Relaxed structures from a DFT study of these cases:
- the reaction Si* + CH3OH(g) → Si(OCH3)* + H* (on O) at a top Si atom (originally bonded to 4 O) on amorphous SiO2 with 1.4 free OH per nm²
- a top Si atom (originally bonded to 4 O) carrying 1 OCH3 (the surface has 1 H on its O atoms) on amorphous SiO2 with 1.4 free OH per nm²

They can include metastable forms and reference structures, such as a clean host or a free molecule. Learned potentials proposed many of the starting structures, and made any amorphous part.

A slab (CH12O59Si29), relaxed in r2SCAN+rVV10 with the first 34 atoms held:
101
Lattice="12.0481 0 0 -0.1842 12.0409 0 0 0 30" pbc="T T F"
H 6.495 8.504 6
H 1.397 2.37 6.221
H 5.891 4.253 6.189
H 11.44 11.547 6.235
O 0.269 11.591 6.618
O 0.771 2.226 6.933
O 8.161 3.645 7.092
H 10.633 4.226 7.212
Si 6.606 3.958 7.436
Si 6.571 8.685 7.449
Si 0.771 0.764 7.654
O 7.192 10.182 7.744
H 2.94 4.14 7.884
Si 9.444 3.98 8.027
O 5.941 2.668 8.148
O 7.549 7.546 8.092
O 5.076 8.57 8.086
O 2.237 0.405 8.21
O 6.488 5.182 8.481
O 9.145 0.083 8.704
O 11.695 0.874 8.784
O 9.067 5.368 8.81
O 3.884 10.753 8.875
O 9.703 2.679 8.951
Si 7.654 6.183 8.968
Si 7.948 10.878 9.001
Si 3.326 0.06 9.346
Si 10.2 1.178 9.301
Si 4.285 9.267 9.312
O 8.806 9.659 9.647
O 2.968 8.441 9.835
O 6.863 11.426 10.101
O 5.329 9.28 10.562
O 2.308 11.819 10.685
Si 3.04 4.294 9.376
O 4.467 1.145 9.639
Si 5.367 2.465 9.626
O 3.04 5.882 9.601
O 4.426 3.71 10.02
O 1.825 3.606 10.21
O 6.703 2.348 10.54
O 7.323 6.414 10.532
Si 2.819 7.063 10.659
O 10.397 1.073 10.879
Si 9.13 9.461 11.263
O 1.375 6.879 11.381
O 9.119 3.209 11.602
O 11.783 3.241 11.707
O 4.063 7.138 11.709
O 10.577 10.033 11.676
Si 7.068 11.551 11.699
Si 7.702 2.464 11.773
Si 1.358 3.363 11.756
O 8.968 7.934 11.778
Si 10.484 2.328 11.902
Si 7.647 7.003 12
Si 5.012 8.443 11.952
O 7.992 10.301 12.076
Si 2.001 0.302 12.153
O 8.172 0.867 12.17
O 1.986 1.94 12.24
O 6.421 7.927 12.53
O 0.322 11.805 12.478
O 5.765 11.849 12.599
O 1.765 4.673 12.665
Si 1.105 6.191 12.846
O 4.247 9.442 12.932
O 6.895 3.024 13.01
Si 11.281 10.709 12.995
O 7.83 5.84 13.1
O 2.871 11.751 13.228
O 10.375 1.661 13.348
O 11.631 5.903 13.355
O 0.061 9.54 13.757
Si 9.142 0.586 13.917
O 1.672 7.327 13.87
O 10.054 11.363 13.885
Si 3.6 10.5 13.962
Si 6.014 12.039 14.256
H 11.169 2.831 14.429
O 7.6 11.666 14.39
Si 7.153 2.654 14.582
Si 1.199 8.725 14.618
O 11.721 3.571 14.739
Si 11.162 5.079 14.694
Si 8 5.45 14.681
O 5.999 1.519 14.849
O 8.568 1.896 14.816
O 9.563 5.103 14.832
O 2.496 9.694 14.811
O 4.841 11.096 14.86
O 7.168 4.136 15.223
H 7.679 7.554 15.411
O 7.497 6.642 15.644
O 11.836 5.848 15.97
H 0.259 7.481 16.135
O 0.624 8.386 16.074
H 0.25 4.262 17.233
C 11.826 5.243 17.273
H 10.803 5.149 17.641
H 0.34 5.895 17.939

A slab (CH12O59Si29), relaxed in r2SCAN+rVV10 with the first 34 atoms held:
101
Lattice="12.0481 0 0 -0.1842 12.0409 0 0 0 30" pbc="T T F"
H 6.495 8.504 6
H 1.397 2.37 6.221
H 5.891 4.253 6.189
H 11.44 11.547 6.235
O 0.269 11.591 6.618
O 0.771 2.226 6.933
O 8.161 3.645 7.092
H 10.633 4.226 7.212
Si 6.606 3.958 7.436
Si 6.571 8.685 7.449
Si 0.771 0.764 7.654
O 7.192 10.182 7.744
H 2.94 4.14 7.884
Si 9.444 3.98 8.027
O 5.941 2.668 8.148
O 7.549 7.546 8.092
O 5.076 8.57 8.086
O 2.237 0.405 8.21
O 6.488 5.182 8.481
O 9.145 0.083 8.704
O 11.695 0.874 8.784
O 9.067 5.368 8.81
O 3.884 10.753 8.875
O 9.703 2.679 8.951
Si 7.654 6.183 8.968
Si 7.948 10.878 9.001
Si 3.326 0.06 9.346
Si 10.2 1.178 9.301
Si 4.285 9.267 9.312
O 8.806 9.659 9.647
O 2.968 8.441 9.835
O 6.863 11.426 10.101
O 5.329 9.28 10.562
O 2.308 11.819 10.685
Si 3.039 4.294 9.376
O 4.467 1.145 9.639
Si 5.366 2.466 9.626
O 3.038 5.882 9.601
O 4.425 3.71 10.019
O 1.824 3.605 10.209
O 6.702 2.35 10.541
O 7.32 6.416 10.531
Si 2.819 7.063 10.659
O 10.398 1.073 10.879
Si 9.13 9.46 11.263
O 1.376 6.88 11.383
O 9.119 3.208 11.601
O 11.782 3.241 11.71
O 4.064 7.137 11.708
O 10.578 10.03 11.678
Si 7.069 11.55 11.699
Si 7.703 2.463 11.773
Si 1.358 3.363 11.756
O 8.967 7.933 11.777
Si 10.484 2.327 11.904
Si 7.644 7.004 11.999
Si 5.011 8.443 11.952
O 7.992 10.301 12.076
Si 2.001 0.302 12.153
O 8.172 0.866 12.168
O 1.985 1.939 12.24
O 6.42 7.929 12.531
O 0.322 11.803 12.479
O 5.766 11.847 12.599
O 1.768 4.673 12.663
Si 1.108 6.191 12.847
O 4.245 9.441 12.932
O 6.897 3.022 13.012
Si 11.282 10.707 12.997
O 7.819 5.839 13.097
O 2.872 11.752 13.228
O 10.376 1.661 13.35
O 11.635 5.902 13.357
O 0.063 9.538 13.758
Si 9.144 0.585 13.92
O 1.675 7.325 13.872
O 10.055 11.36 13.887
Si 3.6 10.5 13.962
Si 6.015 12.037 14.256
H 11.185 2.835 14.437
O 7.601 11.664 14.388
Si 7.153 2.65 14.584
Si 1.201 8.724 14.62
O 11.732 3.577 14.749
Si 11.158 5.08 14.694
Si 7.997 5.444 14.676
O 5.999 1.516 14.85
O 8.568 1.893 14.82
O 9.557 5.08 14.812
O 2.497 9.694 14.812
O 4.842 11.093 14.86
O 7.163 4.134 15.224
H 7.6 7.554 15.357
O 7.517 6.642 15.642
O 11.795 5.864 15.978
H 0.251 7.487 16.136
O 0.63 8.386 16.078
H 0.005 4.297 17.323
C 11.658 5.312 17.298
H 10.609 5.309 17.599
H 0.179 5.944 17.977

A slab (CH12O59Si29), relaxed in r2SCAN+rVV10 with the first 34 atoms held:
101
Lattice="12.0481 0 0 -0.1842 12.0409 0 0 0 30" pbc="T T F"
H 6.495 8.504 6
H 1.397 2.37 6.221
H 5.891 4.253 6.189
H 11.44 11.547 6.235
O 0.269 11.591 6.618
O 0.771 2.226 6.933
O 8.161 3.645 7.092
H 10.633 4.226 7.212
Si 6.606 3.958 7.436
Si 6.571 8.685 7.449
Si 0.771 0.764 7.654
O 7.192 10.182 7.744
H 2.94 4.14 7.884
Si 9.444 3.98 8.027
O 5.941 2.668 8.148
O 7.549 7.546 8.092
O 5.076 8.57 8.086
O 2.237 0.405 8.21
O 6.488 5.182 8.481
O 9.145 0.083 8.704
O 11.695 0.874 8.784
O 9.067 5.368 8.81
O 3.884 10.753 8.875
O 9.703 2.679 8.951
Si 7.654 6.183 8.968
Si 7.948 10.878 9.001
Si 3.326 0.06 9.346
Si 10.2 1.178 9.301
Si 4.285 9.267 9.312
O 8.806 9.659 9.647
O 2.968 8.441 9.835
O 6.863 11.426 10.101
O 5.329 9.28 10.562
O 2.308 11.819 10.685
Si 2.952 4.31 9.371
O 4.471 1.153 9.647
Si 5.324 2.515 9.626
O 2.978 5.897 9.596
O 4.325 3.717 9.993
O 1.73 3.659 10.236
O 7.309 6.422 10.526
O 6.576 2.622 10.637
Si 2.824 7.074 10.667
O 10.47 1.094 10.874
Si 9.127 9.483 11.291
O 1.4 6.926 11.425
O 9.129 3.248 11.537
Si 7.714 2.488 11.745
O 4.083 7.137 11.703
Si 7.095 11.599 11.674
Si 1.32 3.374 11.792
O 8.965 7.938 11.765
O 10.548 10.063 11.829
O 8.134 0.918 11.85
Si 10.432 2.324 11.921
O 11.76 3.216 11.867
Si 5.037 8.44 11.945
Si 7.656 6.993 11.99
O 7.978 10.318 12.083
Si 2.029 0.316 12.161
O 2.015 1.96 12.237
O 0.35 11.83 12.525
O 6.434 7.913 12.552
O 5.815 11.886 12.628
O 1.687 4.69 12.724
Si 1.076 6.229 12.866
O 4.299 9.456 12.924
O 7.799 5.79 13.064
Si 11.352 10.718 13.104
O 7.165 2.901 13.176
O 11.547 6.064 13.235
O 2.916 11.763 13.232
O 10.213 1.638 13.348
O 0.209 9.582 13.818
O 1.672 7.299 13.952
Si 3.685 10.526 13.955
Si 9.327 0.568 14.227
O 10.258 11.381 14.172
Si 6.289 0.015 14.256
O 7.722 11.707 14.314
Si 10.755 6.256 14.644
Si 7.939 5.427 14.66
O 10.215 7.775 14.666
Si 1.32 8.743 14.676
Si 7.356 2.567 14.753
O 9.54 5.207 14.85
O 2.63 9.691 14.837
O 4.938 11.099 14.859
O 6.146 1.477 14.976
H 7.023 7.421 15.057
O 8.729 1.789 15.215
O 7.277 4.077 15.324
O 7.298 6.632 15.529
H 8.888 9.11 15.472
C 9.735 8.506 15.799
O 11.781 5.976 15.899
O 0.826 8.464 16.182
H 10.527 9.16 16.159
H 11.616 5.186 16.418
H 0.525 7.561 16.363
H 9.41 7.841 16.601

A slab (CH12O59Si29), relaxed in r2SCAN+rVV10 with the first 34 atoms held:
101
Lattice="12.0481 0 0 -0.1842 12.0409 0 0 0 30" pbc="T T F"
H 6.495 8.504 6
H 1.397 2.37 6.221
H 5.891 4.253 6.189
H 11.44 11.547 6.235
O 0.269 11.591 6.618
O 0.771 2.226 6.933
O 8.161 3.645 7.092
H 10.633 4.226 7.212
Si 6.606 3.958 7.436
Si 6.571 8.685 7.449
Si 0.771 0.764 7.654
O 7.192 10.182 7.744
H 2.94 4.14 7.884
Si 9.444 3.98 8.027
O 5.941 2.668 8.148
O 7.549 7.546 8.092
O 5.076 8.57 8.086
O 2.237 0.405 8.21
O 6.488 5.182 8.481
O 9.145 0.083 8.704
O 11.695 0.874 8.784
O 9.067 5.368 8.81
O 3.884 10.753 8.875
O 9.703 2.679 8.951
Si 7.654 6.183 8.968
Si 7.948 10.878 9.001
Si 3.326 0.06 9.346
Si 10.2 1.178 9.301
Si 4.285 9.267 9.312
O 8.806 9.659 9.647
O 2.968 8.441 9.835
O 6.863 11.426 10.101
O 5.329 9.28 10.562
O 2.308 11.819 10.685
Si 2.953 4.308 9.369
O 4.47 1.153 9.647
Si 5.323 2.515 9.626
O 2.976 5.896 9.591
O 4.326 3.717 9.994
O 1.73 3.653 10.232
O 7.326 6.411 10.533
O 6.576 2.621 10.637
Si 2.825 7.072 10.662
O 10.465 1.091 10.875
Si 9.131 9.481 11.29
O 1.4 6.921 11.418
O 9.131 3.247 11.539
Si 7.714 2.49 11.745
O 4.081 7.132 11.699
Si 7.096 11.595 11.674
Si 1.324 3.368 11.79
O 8.971 7.938 11.767
O 10.554 10.06 11.822
O 8.126 0.919 11.861
Si 10.433 2.321 11.922
O 11.764 3.209 11.869
Si 5.035 8.436 11.942
Si 7.657 6.999 12
O 7.988 10.324 12.082
Si 2.03 0.312 12.162
O 2.019 1.956 12.239
O 6.433 7.919 12.53
O 0.351 11.828 12.526
O 5.812 11.872 12.626
O 1.698 4.684 12.719
Si 1.081 6.221 12.856
O 4.282 9.449 12.916
O 7.808 5.806 13.088
Si 11.352 10.714 13.1
O 7.166 2.913 13.175
O 11.553 6.041 13.218
O 2.912 11.757 13.237
O 10.211 1.635 13.35
O 0.203 9.576 13.821
O 1.668 7.291 13.947
Si 3.68 10.515 13.954
Si 9.322 0.56 14.221
O 10.256 11.376 14.166
O 7.719 11.701 14.317
Si 6.1 12.039 14.253
Si 10.768 6.221 14.63
Si 7.349 2.554 14.746
Si 7.961 5.405 14.663
O 10.233 7.737 14.668
Si 1.314 8.734 14.673
O 9.561 5.158 14.828
O 2.624 9.682 14.84
O 4.931 11.09 14.86
O 6.138 1.467 14.964
O 8.722 1.783 15.212
O 7.266 4.064 15.333
O 7.371 6.648 15.518
H 8.791 8.911 15.533
C 9.756 8.478 15.795
O 11.796 5.935 15.885
H 10.474 9.264 16.02
O 0.823 8.445 16.18
H 6.889 6.432 16.318
H 11.64 5.131 16.384
H 0.517 7.542 16.352
H 9.632 7.84 16.673
